Relaxed point defects in Cd27Se8Te19 (F-43m)

Each is one defect in a periodic cell, named by the atoms that it adds and removes. Nearby atoms may have rearranged, and its site needn't be the most stable one. Unless it was free, the lattice is the bulk crystal's, which may come from another functional.

One interstitial Ag atom (AgCd27Se8Te19), relaxed in r2SCAN+rVV10 with the lattice free:
55
Lattice="9.6361 0 -9.6361 -9.6361 -9.6361 0 0 9.6361 -9.6361" pbc="T T T"
Cd 3.135 3.099 -19.151
Cd 6.566 6.53 -19.151
Se 1.578 1.543 -17.729
Te 4.85 4.814 -17.706
Se 8.122 8.086 -17.729
Cd 3.135 0.121 -16.173
Cd 0.157 3.099 -16.173
Cd 9.544 6.53 -16.173
Cd 6.566 9.508 -16.173
Cd 3.244 6.421 -16.064
Te 1.622 -1.593 -14.492
Te -1.558 1.586 -14.492
Te 4.85 1.565 -14.457
Te 1.601 4.814 -14.457
Te 8.099 4.814 -14.457
Te 4.85 8.063 -14.457
Cd -3.179 -3.215 -12.851
Cd 0.032 -0.004 -12.85
Cd 3.244 3.208 -12.851
Cd -3.171 3.2 -12.842
Cd 6.566 0.121 -12.742
Cd 9.544 3.099 -12.742
Cd 0.157 6.53 -12.742
Cd 3.135 9.508 -12.742
Te 1.622 -4.856 -11.229
Se -1.568 -1.604 -11.24
Te 4.885 -1.593 -11.229
Se 8.122 1.543 -11.185
Te -4.82 1.586 -11.229
Se 1.633 1.597 -11.24
Te -1.558 4.849 -11.229
Te 4.85 4.814 -11.208
Se 1.578 8.086 -11.185
Cd 6.566 3.099 -9.764
Cd 3.135 6.53 -9.764
Cd 0.032 -3.215 -9.639
Ag -9.604 -0.004 -9.639
Cd -3.179 -0.004 -9.639
Cd 0.032 -0.004 -9.639
Cd 3.243 -0.004 -9.639
Cd 0.032 3.207 -9.639
Te -1.558 -4.856 -8.049
Te -4.82 -1.593 -8.049
Se 1.633 -1.604 -8.038
Se -1.568 1.597 -8.038
Te 4.885 1.586 -8.049
Te 1.622 4.849 -8.049
Cd -3.171 -3.207 -6.436
Cd 0.032 -0.004 -6.428
Cd -3.179 3.208 -6.428
Cd 3.236 3.2 -6.436
Te -4.786 -4.822 -4.821
Te -1.558 -1.593 -4.787
Te 1.622 1.586 -4.787
Cd -6.401 -3.207 -3.206
